Relaxed structures from a DFT study of cyclo[C(CH2CH3)CH2CH2CHCH] adsorbed on Al-terminated RuAl(100)

They can include metastable forms and reference structures, such as a clean host or a free molecule. Learned potentials proposed many of the starting structures, and made any amorphous part.

A slab (Al48C7H11Ru36), relaxed in rev-vdW-DF2 with the first 48 atoms held:
102
Lattice="10.7907 0 0 -4.1503 9.9606 0 0 0 27.5" pbc="T T F"
Al 0 0 6
Al 4.15 0.83 6
Al 8.3 1.66 6
Al 1.66 2.49 6
Al 5.81 3.32 6
Al -0.83 4.15 6
Al 3.32 4.98 6
Al 7.471 5.81 6
Al 0.83 6.64 6
Al 4.98 7.471 6
Al -1.66 8.3 6
Al 2.49 9.131 6
Ru 2.075 0.415 7.496
Ru 6.225 1.245 7.496
Ru -0.415 2.075 7.496
Ru 3.735 2.905 7.496
Ru 7.886 3.735 7.496
Ru 1.245 4.565 7.496
Ru 5.395 5.395 7.496
Ru -1.245 6.225 7.496
Ru 2.905 7.056 7.496
Ru 7.055 7.886 7.496
Ru 0.415 8.716 7.496
Ru 4.565 9.546 7.496
Al 0 0 8.993
Al 4.15 0.83 8.993
Al 8.3 1.66 8.993
Al 1.66 2.49 8.993
Al 5.81 3.32 8.993
Al -0.83 4.15 8.993
Al 3.32 4.98 8.993
Al 7.471 5.81 8.993
Al 0.83 6.64 8.993
Al 4.98 7.471 8.993
Al -1.66 8.3 8.993
Al 2.49 9.131 8.993
Ru 2.075 0.415 10.489
Ru 6.225 1.245 10.489
Ru -0.415 2.075 10.489
Ru 3.735 2.905 10.489
Ru 7.886 3.735 10.489
Ru 1.245 4.565 10.489
Ru 5.395 5.395 10.489
Ru -1.245 6.225 10.489
Ru 2.905 7.056 10.489
Ru 7.055 7.886 10.489
Ru 0.415 8.716 10.489
Ru 4.565 9.546 10.489
Al 0.007 0.008 11.971
Al 4.153 0.826 11.991
Al 8.295 1.658 11.977
Al 1.655 2.492 11.982
Al 5.809 3.312 11.97
Al -0.824 4.147 11.97
Al 3.315 4.972 11.97
Al 7.472 5.81 11.962
Al 0.831 6.644 11.976
Al 4.979 7.473 11.963
Al -1.654 8.308 11.97
Al 2.487 9.134 11.974
Ru 2.093 0.43 13.533
Ru -0.411 2.08 13.547
Ru 3.732 2.884 13.518
Ru 7.884 3.738 13.519
Ru 5.399 5.399 13.515
Ru -1.247 6.225 13.516
Ru 2.91 7.053 13.52
Ru 7.053 7.882 13.519
Ru 0.416 8.736 13.549
Ru 4.569 9.544 13.524
Ru 6.202 1.238 13.552
Ru 1.244 4.557 13.55
Al 0.02 0.002 14.771
Al 8.288 1.659 14.788
Al 5.797 3.318 14.778
Al -0.837 4.156 14.796
Al 3.328 4.96 14.771
Al 7.473 5.81 14.794
Al 0.828 6.652 14.786
Al 4.981 7.471 14.795
Al -1.663 8.308 14.771
Al 2.492 9.128 14.8
Al 1.675 2.472 14.885
Al 4.123 0.833 15.042
H -1.396 8.924 17.047
H 0.683 0.136 17.083
C 3.752 0.967 17.102
C 2.994 2.208 17.323
H 3.454 3.199 17.257
H 4.746 0.986 17.579
C 1.668 2.024 17.608
H -0.303 2.873 17.551
H 1.009 4.059 17.628
C -1.341 9.841 17.677
C 1.415 0.544 17.819
C 0.681 3.079 18.016
H -0.982 9.488 18.658
H 0.956 0.352 18.804
C 0.499 3.17 19.539
H -0.229 3.953 19.796
H 0.132 2.222 19.959
H 1.453 3.411 20.031

A slab (Al48C7H11Ru36), relaxed in rev-vdW-DF2 with the first 48 atoms held:
102
Lattice="10.7907 0 0 -4.1503 9.9606 0 0 0 27.5" pbc="T T F"
Al 0 0 6
Al 4.15 0.83 6
Al 8.3 1.66 6
Al 1.66 2.49 6
Al 5.81 3.32 6
Al -0.83 4.15 6
Al 3.32 4.98 6
Al 7.471 5.81 6
Al 0.83 6.64 6
Al 4.98 7.471 6
Al -1.66 8.3 6
Al 2.49 9.131 6
Ru 2.075 0.415 7.496
Ru 6.225 1.245 7.496
Ru -0.415 2.075 7.496
Ru 3.735 2.905 7.496
Ru 7.886 3.735 7.496
Ru 1.245 4.565 7.496
Ru 5.395 5.395 7.496
Ru -1.245 6.225 7.496
Ru 2.905 7.056 7.496
Ru 7.055 7.886 7.496
Ru 0.415 8.716 7.496
Ru 4.565 9.546 7.496
Al 0 0 8.993
Al 4.15 0.83 8.993
Al 8.3 1.66 8.993
Al 1.66 2.49 8.993
Al 5.81 3.32 8.993
Al -0.83 4.15 8.993
Al 3.32 4.98 8.993
Al 7.471 5.81 8.993
Al 0.83 6.64 8.993
Al 4.98 7.471 8.993
Al -1.66 8.3 8.993
Al 2.49 9.131 8.993
Ru 2.075 0.415 10.489
Ru 6.225 1.245 10.489
Ru -0.415 2.075 10.489
Ru 3.735 2.905 10.489
Ru 7.886 3.735 10.489
Ru 1.245 4.565 10.489
Ru 5.395 5.395 10.489
Ru -1.245 6.225 10.489
Ru 2.905 7.056 10.489
Ru 7.055 7.886 10.489
Ru 0.415 8.716 10.489
Ru 4.565 9.546 10.489
Al 4.153 0.833 11.97
Al 8.297 1.667 11.97
Al 1.667 2.492 11.968
Al 5.81 3.321 11.98
Al -0.831 4.153 11.971
Al 3.328 4.981 11.97
Al 7.471 5.813 11.99
Al 0.817 6.637 11.972
Al 4.983 7.468 11.971
Al -1.664 8.294 11.974
Al 2.488 9.138 11.969
Al 6.643 9.948 11.971
Ru 2.076 0.414 13.522
Ru 6.221 1.258 13.544
Ru -0.406 2.067 13.52
Ru 3.746 2.905 13.539
Ru 7.878 3.753 13.521
Ru 1.249 4.564 13.523
Ru 5.415 5.393 13.532
Ru 2.893 7.061 13.524
Ru 7.06 7.862 13.547
Ru 0.412 8.716 13.521
Ru 4.564 9.55 13.519
Ru -1.271 6.218 13.55
Al 4.148 0.827 14.793
Al 8.302 1.681 14.771
Al 1.669 2.493 14.794
Al -0.839 4.143 14.781
Al 3.338 4.988 14.77
Al 0.81 6.635 14.79
Al 4.974 7.465 14.773
Al -1.664 8.297 14.798
Al 2.489 9.14 14.792
Al 6.642 9.94 14.789
Al 5.819 3.347 14.879
Al 7.444 5.795 15.045
H 5.479 7.021 17.043
H 3.994 5.16 17.084
C 7.148 5.529 17.103
H 7.693 3.343 17.264
C 6.901 4.094 17.331
H 4.099 2.253 17.525
C 5.605 3.779 17.631
H 8.076 5.879 17.586
H 5.756 1.647 17.675
C 5.87 6.192 17.677
C 4.82 5.06 17.826
C 5.069 2.435 18.029
H 6.073 6.658 18.655
H 4.317 5.079 18.808
C 4.868 2.294 19.546
H 4.483 1.294 19.793
H 4.146 3.032 19.927
H 5.817 2.441 20.081

A slab (Al48C7H11Ru36), relaxed in rev-vdW-DF2 with the first 48 atoms held:
102
Lattice="10.7907 0 0 -4.1503 9.9606 0 0 0 27.5" pbc="T T F"
Al 0 0 6
Al 4.15 0.83 6
Al 8.3 1.66 6
Al 1.66 2.49 6
Al 5.81 3.32 6
Al -0.83 4.15 6
Al 3.32 4.98 6
Al 7.471 5.81 6
Al 0.83 6.64 6
Al 4.98 7.471 6
Al -1.66 8.3 6
Al 2.49 9.131 6
Ru 2.075 0.415 7.496
Ru 6.225 1.245 7.496
Ru -0.415 2.075 7.496
Ru 3.735 2.905 7.496
Ru 7.886 3.735 7.496
Ru 1.245 4.565 7.496
Ru 5.395 5.395 7.496
Ru -1.245 6.225 7.496
Ru 2.905 7.056 7.496
Ru 7.055 7.886 7.496
Ru 0.415 8.716 7.496
Ru 4.565 9.546 7.496
Al 0 0 8.993
Al 4.15 0.83 8.993
Al 8.3 1.66 8.993
Al 1.66 2.49 8.993
Al 5.81 3.32 8.993
Al -0.83 4.15 8.993
Al 3.32 4.98 8.993
Al 7.471 5.81 8.993
Al 0.83 6.64 8.993
Al 4.98 7.471 8.993
Al -1.66 8.3 8.993
Al 2.49 9.131 8.993
Ru 2.075 0.415 10.489
Ru 6.225 1.245 10.489
Ru -0.415 2.075 10.489
Ru 3.735 2.905 10.489
Ru 7.886 3.735 10.489
Ru 1.245 4.565 10.489
Ru 5.395 5.395 10.489
Ru -1.245 6.225 10.489
Ru 2.905 7.056 10.489
Ru 7.055 7.886 10.489
Ru 0.415 8.716 10.489
Ru 4.565 9.546 10.489
Al 0.015 0.008 11.987
Al 4.128 0.829 11.988
Al 8.325 1.669 11.981
Al 1.64 2.479 11.988
Al 5.803 3.341 11.964
Al -0.833 4.138 11.977
Al 3.318 4.978 11.975
Al 7.473 5.798 11.971
Al 0.834 6.646 11.972
Al 4.979 7.478 11.972
Al -1.657 8.313 11.977
Al 2.496 9.108 11.985
Ru 6.236 1.246 13.415
Ru 3.73 2.882 13.532
Ru 7.884 3.702 13.549
Ru 1.237 4.567 13.524
Ru 5.395 5.405 13.516
Ru -1.243 6.224 13.513
Ru 2.904 7.064 13.538
Ru 7.067 7.88 13.524
Ru 0.437 8.745 13.519
Ru 4.544 9.571 13.511
Ru 2.109 0.422 13.577
Ru -0.458 2.062 13.575
Al 1.648 2.489 14.805
Al 5.805 3.299 14.767
Al -0.84 4.149 14.807
Al 3.325 4.971 14.782
Al 7.471 5.788 14.787
Al 0.828 6.67 14.787
Al 4.974 7.501 14.779
Al -1.624 8.305 14.797
Al 6.63 9.949 14.789
Al 4.268 0.835 15.049
Al 2.492 9.148 15.004
Al 8.195 1.614 15.098
H 5.424 3.046 16.713
C 6.511 0.023 16.847
C 5.161 0.824 16.913
C 7.654 1.063 17.044
H 5.149 9.601 17.132
H -0.464 1.993 17.329
C 5.53 2.204 17.476
H 4.464 0.314 17.602
H 2.399 9.24 17.672
C 8.853 0.437 17.766
C 6.993 2.147 17.922
H 7.482 3.137 17.882
C 9.944 1.421 18.192
H 4.843 2.554 18.265
H 0.006 0.902 18.655
H 4.331 9.865 18.668
H 9.56 2.149 18.923
H 7.024 1.816 18.981

A slab (Al48C7H11Ru36), relaxed in rev-vdW-DF2 with the first 48 atoms held:
102
Lattice="10.7907 0 0 -4.1503 9.9606 0 0 0 27.5" pbc="T T F"
Al 0 0 6
Al 4.15 0.83 6
Al 8.3 1.66 6
Al 1.66 2.49 6
Al 5.81 3.32 6
Al -0.83 4.15 6
Al 3.32 4.98 6
Al 7.471 5.81 6
Al 0.83 6.64 6
Al 4.98 7.471 6
Al -1.66 8.3 6
Al 2.49 9.131 6
Ru 2.075 0.415 7.496
Ru 6.225 1.245 7.496
Ru -0.415 2.075 7.496
Ru 3.735 2.905 7.496
Ru 7.886 3.735 7.496
Ru 1.245 4.565 7.496
Ru 5.395 5.395 7.496
Ru -1.245 6.225 7.496
Ru 2.905 7.056 7.496
Ru 7.055 7.886 7.496
Ru 0.415 8.716 7.496
Ru 4.565 9.546 7.496
Al 0 0 8.993
Al 4.15 0.83 8.993
Al 8.3 1.66 8.993
Al 1.66 2.49 8.993
Al 5.81 3.32 8.993
Al -0.83 4.15 8.993
Al 3.32 4.98 8.993
Al 7.471 5.81 8.993
Al 0.83 6.64 8.993
Al 4.98 7.471 8.993
Al -1.66 8.3 8.993
Al 2.49 9.131 8.993
Ru 2.075 0.415 10.489
Ru 6.225 1.245 10.489
Ru -0.415 2.075 10.489
Ru 3.735 2.905 10.489
Ru 7.886 3.735 10.489
Ru 1.245 4.565 10.489
Ru 5.395 5.395 10.489
Ru -1.245 6.225 10.489
Ru 2.905 7.056 10.489
Ru 7.055 7.886 10.489
Ru 0.415 8.716 10.489
Ru 4.565 9.546 10.489
Al 4.151 0.829 11.962
Al 8.3 1.667 11.978
Al 1.657 2.491 11.964
Al 5.818 3.324 11.97
Al -0.834 4.151 11.974
Al 3.326 4.988 11.97
Al 7.475 5.809 11.991
Al 0.826 6.638 11.975
Al 4.977 7.474 11.981
Al -1.664 8.293 11.97
Al 2.495 9.128 11.97
Al 6.636 9.952 11.972
Ru 2.078 0.419 13.52
Ru 6.222 1.246 13.52
Ru -0.412 2.072 13.526
Ru 3.734 2.9 13.515
Ru 1.251 4.563 13.523
Ru 5.414 5.405 13.519
Ru -1.266 6.216 13.548
Ru 2.91 7.06 13.546
Ru 7.049 7.864 13.532
Ru 0.415 8.718 13.516
Ru 4.562 9.542 13.545
Ru 7.883 3.76 13.552
Al 4.151 0.828 14.794
Al 8.296 1.675 14.789
Al 1.66 2.49 14.796
Al 5.808 3.333 14.781
Al -0.827 4.151 14.8
Al 3.344 4.979 14.77
Al 0.814 6.638 14.782
Al -1.667 8.3 14.772
Al 2.483 9.134 14.798
Al 6.647 9.941 14.774
Al 5 7.46 14.87
Al 7.456 5.835 15.05
H -2.079 7.797 17.018
C 7.219 6.127 17.103
H 6.84 9.268 17.116
H 5.042 5.574 17.33
C 5.788 6.371 17.384
H 2.825 6.708 17.387
H 3.862 9.032 17.474
H 7.579 5.198 17.578
C -2.891 7.398 17.671
C 5.491 7.657 17.731
C 6.775 8.445 17.866
C 4.177 8.229 18.175
C 3.048 7.215 18.34
H -2.394 7.184 18.632
H 2.124 7.709 18.673
H 6.826 8.953 18.845
H 3.312 6.446 19.081
H 4.348 8.754 19.134
